Relaxed point defects in BaMoO4 (I41/a)

Each is one defect in a periodic cell, named by the atoms that it adds and removes. Nearby atoms may have rearranged, and its site needn't be the most stable one. Unless it was free, the lattice is the bulk crystal's, which may come from another functional.

One O vacancy (Ba10Mo10O39), relaxed in r2SCANh:
59
Lattice="8.4125 2.8042 -6.3654 5.6083 11.2167 -12.7308 -11.2167 5.6083 12.7308" pbc="T T T"
Ba 8.421 12.613 -14.303
O 7.082 13.137 -11.961
Ba 8.447 9.826 -11.18
Mo 5.577 12.677 -11.163
O 6.293 16.908 -10.145
O 4.929 13.874 -10.042
O 7.785 8.362 -8.965
O 9.085 5.706 -8.945
O 3.493 11.28 -8.903
Ba 5.619 9.805 -7.93
Mo 2.814 12.6 -7.945
O 7.062 6.379 -7.05
O 4.131 7.694 -6.951
O 1.518 11.934 -6.951
O 4.098 13.286 -6.951
O 1.568 9.109 -5.78
O 7.166 3.406 -5.745
O 4.138 4.853 -5.748
O 4.153 10.473 -5.739
O 1.512 14.765 -5.729
Mo 2.83 4.193 -4.763
Ba 5.649 6.973 -4.761
Mo 2.842 9.792 -4.772
Ba 0.023 12.607 -4.752
Mo 2.826 15.429 -4.757
O 3.498 2.901 -3.766
O 2.14 5.5 -3.798
O 3.497 8.491 -3.776
O 2.151 11.087 -3.792
O 0.614 8.517 -2.611
O 0.718 14.129 -2.557
O -0.66 16.7 -2.553
O -0.623 11.163 -2.516
Mo -0.009 4.22 -1.623
Ba 2.802 6.992 -1.587
Mo 0.011 9.816 -1.578
Ba -2.791 12.607 -1.572
Mo 0.032 15.414 -1.565
O 1.282 4.833 -0.587
O -1.307 9.142 -0.614
O 1.346 10.424 -0.599
O -1.257 14.717 -0.578
O -4.266 16.046 -0.632
O -1.295 6.325 0.617
O 1.307 7.653 0.608
O -1.26 11.912 0.614
O -4.281 13.282 0.621
Mo 0.01 6.991 1.602
Ba -2.792 9.806 1.601
O -0.652 8.302 2.579
O -4.918 11.323 2.592
O -6.233 13.945 2.591
O -3.489 2.671 3.799
O -2.116 5.686 3.772
O -3.461 8.287 3.793
Mo -2.785 6.979 4.768
Ba -5.575 9.776 4.791
O -4.076 6.291 5.752
Ba -5.589 6.981 7.974
